Relaxed structures from a DFT study of perovskite SrTiO3 with 4 Ca for Sr in 8 formula units; one quasi-random cell, (001) film at -2% biaxial strain

They can include metastable forms, forms that only their symmetry keeps from distorting, and reference structures, such as a clean host or a free molecule. Many lattices were held, and may come from another functional. Learned potentials proposed many of the starting structures, and made any amorphous part.

A crystal, started in the perovskite structure (CaSrTi2O6), loosely relaxed in PBEsol while clamped as a (001) film:
{"group": "Pm", "cell": {"a": 7.572, "b": 7.572, "c": 7.885, "beta": 90.02}, "sites": [["Ca", "1a", 0.0093, 0, 0.481], ["Ca", "1a", 0.5092, 0, 0.4894], ["Ca", "1a", 0.5178, 0, 0.9727], ["Ca", "1b", 0.494, 0.5, 0.9867], ["O", "1a", 0.2062, 0, 0.7214], ["O", "1a", 0.2406, 0, 0.2929], ["O", "1a", 0.752, 0, 0.2153], ["O", "1a", 0.7703, 0, 0.7974], ["O", "1b", 0.2722, 0.5, 0.2184], ["O", "1b", 0.2829, 0.5, 0.7824], ["O", "1b", 0.7185, 0.5, 0.7238], ["O", "1b", 0.7416, 0.5, 0.2852], ["O", "2c", 0.0013, 0.2559, 0.2309], ["O", "2c", 0.2238, 0.2801, 0.5059], ["O", "2c", 0.2851, 0.2135, 0.0065], ["O", "2c", 0.4981, 0.2094, 0.7253], ["O", "2c", 0.5014, 0.2361, 0.2963], ["O", "2c", 0.7119, 0.2825, 0.0064], ["O", "2c", 0.7807, 0.2104, 0.5075], ["O", "2c", 0.9981, 0.2772, 0.7827], ["Sr", "1a", 0.0144, 0, 0.9968], ["Sr", "1b", 0.4877, 0.5, 0.4953], ["Sr", "1b", 0.9846, 0.5, 0.4955], ["Sr", "1b", 0.9978, 0.5, 0.0041], ["Ti", "2c", 0.2479, 0.2486, 0.7358], ["Ti", "2c", 0.2576, 0.246, 0.2385], ["Ti", "2c", 0.7449, 0.25, 0.237], ["Ti", "2c", 0.7516, 0.2454, 0.7381]]}

A crystal, started in the perovskite structure (4 Ca, 24 O, 4 Sr and 8 Ti atoms), loosely relaxed in PBEsol while clamped as a (001) film:
40
Lattice="7.5716 0 0 0 7.5716 0 -0.0101 0.0078 7.8575" pbc="T T T"
Ca 7.446 3.735 0.023
Sr 0.126 7.561 0.016
Sr 3.88 7.554 0.03
Ca 3.765 3.761 0.087
O 0.031 5.335 1.707
O 5.965 7.548 1.708
O 0.027 2.189 1.841
O 2.325 3.774 1.924
O 3.813 1.525 2.025
Ti 1.918 1.928 2.026
Ti 5.656 1.889 2.045
Ti 1.891 5.667 2.028
Ti 5.682 5.695 2.049
O 1.646 7.552 2.018
O 5.372 3.765 2.185
O 3.817 5.98 2.195
Ca 3.761 0.072 3.945
O 5.769 1.654 3.9
O 1.886 1.967 3.918
O 1.735 5.546 3.908
O 5.928 5.829 3.891
Sr 0.046 0.029 3.989
Sr 7.49 3.778 3.961
Ca 3.698 3.946 3.951
O 5.408 3.762 5.575
O 3.824 5.966 5.584
O 3.82 1.518 5.786
O 1.673 7.549 5.843
Ti 5.646 1.914 5.942
O 2.348 3.772 5.926
Ti 1.938 1.93 5.962
O 0.035 2.177 5.978
Ti 1.922 5.66 5.97
Ti 5.657 5.667 5.952
O 0.038 5.33 6.094
O 5.977 7.544 6.09
O 2.026 1.874 7.849
O 5.563 2.157 7.822
O 5.447 5.407 7.81
O 2.154 5.698 7.841

A crystal, started in the perovskite structure (CaSrTi2O6), relaxed in PBEsol while clamped as a (001) film:
{"group": "P4_2mc", "cell": {"a": 7.572, "c": 8.027}, "sites": [["Ca", "2b", 0.5, 0.5, 0.0044], ["Ca", "2c", 0, 0.5, 0.0622], ["O", "4d", 0, 0.2392, 0.2656], ["O", "4d", 0, 0.2591, 0.7047], ["O", "4e", 0.2407, 0.5, 0.2734], ["O", "4e", 0.271, 0.5, 0.6975], ["O", "8f", 0.2176, 0.2894, 0.9864], ["Sr", "2a", 0, 0, 0.0118], ["Sr", "2c", 0, 0.5, 0.4998], ["Ti", "8f", 0.2452, 0.2586, 0.7643]]}

A crystal, started in the perovskite structure (CaSrTi2O6), relaxed in r2SCAN+rVV10 while clamped as a (001) film:
{"group": "P4_2mc", "cell": {"a": 7.58, "c": 8.02}, "sites": [["Ca", "2b", 0.5, 0.5, 0.0016], ["Ca", "2c", 0, 0.5, 0.0587], ["O", "4d", 0, 0.2385, 0.265], ["O", "4d", 0, 0.2604, 0.7073], ["O", "4e", 0.2394, 0.5, 0.2729], ["O", "4e", 0.2725, 0.5, 0.7001], ["O", "8f", 0.2194, 0.2882, 0.9869], ["Sr", "2a", 0, 0, 0.0109], ["Sr", "2c", 0, 0.5, 0.4993], ["Ti", "8f", 0.2458, 0.2583, 0.7638]]}

A crystal, started in the perovskite structure (CaSrTi2O6), relaxed in LDA while clamped as a (001) film:
{"group": "P4_2mc", "cell": {"a": 7.492, "c": 7.902}, "sites": [["Ca", "2b", 0.5, 0.5, 0.4938], ["Ca", "2c", 0, 0.5, 0.059], ["O", "4d", 0, 0.2328, 0.265], ["O", "4d", 0, 0.2648, 0.706], ["O", "4e", 0.2323, 0.5, 0.2751], ["O", "4e", 0.2806, 0.5, 0.7001], ["O", "8f", 0.219, 0.2887, 0.9889], ["Sr", "2a", 0, 0, 0.0128], ["Sr", "2c", 0, 0.5, 0.4994], ["Ti", "8f", 0.2462, 0.2579, 0.7626]]}
